Relaxed structures from a DFT study of a vacancy of Be in BeO (P63mc)

They can include metastable forms, forms that only their symmetry keeps from distorting, and reference structures, such as a clean host or a free molecule. Many lattices were held, and may come from another functional. Learned potentials proposed many of the starting structures, and made any amorphous part.

A supercell with the defect (111 Be and 112 O atoms, charge -2), relaxed in r2SCAN:
223
Lattice="-1.3454 -11.6513 4.3706 -9.4176 -6.9908 -4.3706 9.4176 2.3303 -8.7411" pbc="T T T"
O 2.693 -3.102 -11.459
O 0.001 -7.793 -11.425
O -1.368 -5.424 -11.426
O 1.368 -5.424 -11.426
Be 0 -6.214 -10.972
Be 1.348 -3.888 -10.926
O -1.345 -13.202 -9.275
O -0.002 -10.873 -9.275
O -1.348 -8.548 -9.267
O 1.35 -8.547 -9.266
O -2.695 -6.217 -9.267
O 0 -6.214 -9.275
O 2.696 -6.215 -9.267
O 1.345 -3.877 -9.268
O 4.034 -3.882 -9.277
O 5.378 -1.554 -9.276
Be -1.345 -14.775 -8.752
Be 6.741 -0.769 -8.751
Be 8.109 1.532 -8.773
Be -0.002 -12.431 -8.744
Be -1.346 -10.098 -8.741
Be 1.347 -10.098 -8.739
Be -2.692 -7.769 -8.738
Be 0.002 -7.763 -8.748
Be 2.696 -7.769 -8.737
Be -4.039 -5.44 -8.737
Be -1.342 -5.439 -8.747
Be 1.342 -5.439 -8.747
Be 4.037 -5.436 -8.739
Be 0 -3.105 -8.732
Be 2.69 -3.106 -8.739
Be 5.383 -3.103 -8.743
Be 4.04 -0.776 -8.742
O -1.346 -14.758 -7.086
O -2.689 -12.429 -7.09
O -0.002 -12.428 -7.09
O 2.686 -12.429 -7.09
O -4.03 -10.101 -7.09
O -1.347 -10.1 -7.088
O 1.332 -10.099 -7.088
O 3.991 -10.097 -7.089
O -5.336 -7.767 -7.09
O -2.679 -7.769 -7.088
O 0.001 -7.768 -7.089
O 2.684 -7.764 -7.088
O 5.358 -7.729 -7.089
O -4.029 -5.433 -7.09
O -1.343 -5.439 -7.094
O 1.344 -5.438 -7.094
O 4.031 -5.425 -7.089
O 6.726 -5.431 -7.089
O 0 -3.104 -7.089
O 2.693 -3.104 -7.097
O 5.381 -3.104 -7.091
O 8.07 -3.11 -7.088
O 4.038 -0.775 -7.094
O 6.727 -0.777 -7.086
Be -2.693 -15.54 -6.555
Be -4.037 -13.205 -6.557
Be -1.346 -13.212 -6.557
Be 1.347 -13.206 -6.557
Be -5.395 -10.867 -6.559
Be -2.694 -10.877 -6.555
Be -0.003 -10.877 -6.554
Be 2.687 -10.873 -6.555
Be -4.032 -8.543 -6.555
Be -1.342 -8.543 -6.556
Be 1.346 -8.544 -6.557
Be 4.044 -8.548 -6.563
Be -5.388 -6.217 -6.563
Be -2.689 -6.212 -6.555
Be 0.001 -6.21 -6.554
Be 2.69 -6.211 -6.555
Be 5.378 -6.21 -6.555
Be 4.033 -3.878 -6.553
Be 6.729 -3.883 -6.558
Be 8.078 -1.553 -6.556
Be 5.385 -1.549 -6.556
Be 6.73 0.78 -6.555
Be -1.345 -3.881 -6.549
Be 1.345 -3.881 -6.549
Be 2.689 -1.552 -6.547
O -5.381 -15.536 -4.905
O -2.69 -15.529 -4.897
O -6.721 -13.207 -4.903
O -4.035 -13.203 -4.905
O -1.345 -13.203 -4.905
O 1.344 -13.202 -4.905
O -5.38 -10.875 -4.906
O -2.691 -10.876 -4.906
O -0.002 -10.875 -4.905
O 2.684 -10.876 -4.902
O 5.373 -10.877 -4.9
O -6.719 -8.547 -4.9
O -4.031 -8.548 -4.903
O -1.344 -8.545 -4.906
O 1.346 -8.545 -4.905
O 4.037 -8.545 -4.905
O 6.725 -8.536 -4.9
O -5.383 -6.215 -4.905
O -2.695 -6.219 -4.908
O 0 -6.215 -4.906
O 2.696 -6.218 -4.908
O 5.382 -6.209 -4.901
O -1.362 -3.892 -4.923
O 1.361 -3.891 -4.923
O 4.043 -3.885 -4.906
O 6.728 -3.884 -4.904
O 2.705 -1.562 -4.923
O 5.386 -1.555 -4.906
Be -6.727 -14.756 -4.369
Be -4.036 -14.758 -4.368
Be -5.383 -12.423 -4.371
Be -2.69 -12.429 -4.364
Be -0.002 -12.429 -4.363
Be -6.741 -10.089 -4.38
Be -4.041 -10.098 -4.37
Be -1.347 -10.097 -4.368
Be 1.347 -10.099 -4.368
Be 4.048 -10.104 -4.376
Be -8.109 -7.789 -4.402
Be -5.394 -7.773 -4.377
Be -2.693 -7.767 -4.369
Be 0.001 -7.763 -4.368
Be 2.697 -7.769 -4.372
Be 5.392 -7.775 -4.377
Be -6.737 -5.445 -4.378
Be -4.04 -5.439 -4.372
Be -1.347 -5.427 -4.359
Be 1.347 -5.427 -4.359
Be 4.037 -5.436 -4.369
Be 6.728 -5.441 -4.373
Be -2.683 -3.103 -4.366
Be 2.682 -3.101 -4.366
Be 5.38 -3.107 -4.37
Be 4.027 -0.782 -4.358
Be 0 -3.1 -4.308
Be 1.339 -0.779 -4.307
O 0 -3.284 -2.773
O 1.499 -0.688 -2.773
O -8.049 -17.05 -2.72
O -4.038 -14.757 -2.727
O -6.721 -14.748 -2.72
O -8.07 -12.432 -2.718
O -5.382 -12.424 -2.723
O -2.69 -12.428 -2.722
O 0 -12.427 -2.721
O -6.727 -10.097 -2.714
O -4.04 -10.099 -2.723
O -1.347 -10.097 -2.728
O 1.346 -10.098 -2.723
O 4.031 -10.1 -2.717
O -5.377 -7.767 -2.718
O -2.696 -7.778 -2.72
O 0.001 -7.776 -2.722
O 2.697 -7.777 -2.721
O 5.379 -7.763 -2.717
O -1.367 -5.477 -2.72
O 1.367 -5.476 -2.72
O -4.041 -5.44 -2.721
O 4.041 -5.439 -2.719
O -2.698 -3.111 -2.726
O 2.698 -3.111 -2.726
Be -8.069 -15.531 -2.186
Be -5.38 -15.533 -2.183
Be -9.418 -13.203 -2.189
Be -6.725 -13.201 -2.184
Be -4.035 -13.204 -2.177
Be -1.346 -13.204 -2.15
Be -8.077 -10.874 -2.185
Be -5.384 -10.873 -2.182
Be -2.691 -10.876 -2.177
Be -0.002 -10.875 -2.177
Be 2.69 -10.875 -2.182
Be -6.729 -8.54 -2.184
Be -4.039 -8.547 -2.184
Be -1.346 -8.546 -2.183
Be 1.346 -8.545 -2.184
Be 4.039 -8.549 -2.187
Be -5.382 -6.214 -2.189
Be -2.692 -6.219 -2.186
Be 0 -6.206 -2.193
Be 2.692 -6.218 -2.186
Be -4.023 -3.877 -2.189
Be -1.309 -3.857 -2.198
Be 1.309 -3.856 -2.197
Be 2.649 -1.535 -2.197
O -4.051 -13.214 -0.552
O -2.69 -10.856 -0.553
O -0.002 -10.856 -0.553
O -9.416 -17.857 -0.529
O -8.073 -15.529 -0.531
O -5.389 -15.539 -0.536
O -6.732 -13.205 -0.535
O -1.346 -13.204 -0.526
O -5.38 -10.875 -0.533
O 2.689 -10.874 -0.534
O -4.038 -8.539 -0.536
O -1.345 -8.535 -0.537
O 1.348 -8.537 -0.538
O -2.696 -6.215 -0.531
O 0.001 -6.212 -0.535
O -1.351 -3.889 -0.529
O 1.352 -3.889 -0.53
O 0 -1.554 -0.349
Be -6.727 -14.758 0.001
Be -5.373 -12.433 0.012
Be -4.027 -10.102 0.012
Be -1.346 -10.105 0.005
Be 1.336 -10.1 0.012
Be -2.691 -7.767 0.001
Be 0 -7.763 -0.002
Be -1.344 -5.424 -0.008
Be 1.344 -5.424 -0.007
Be 0 -3.065 -0.032
Be -2.685 -12.431 0.063
O -2.844 -12.339 1.598
O -1.345 -10.088 1.645
O 0 -7.761 1.65
Be -3.995 -13.187 2.173
Be -2.686 -10.919 2.173
Be -0.005 -10.919 2.173
Be -1.345 -8.558 2.181
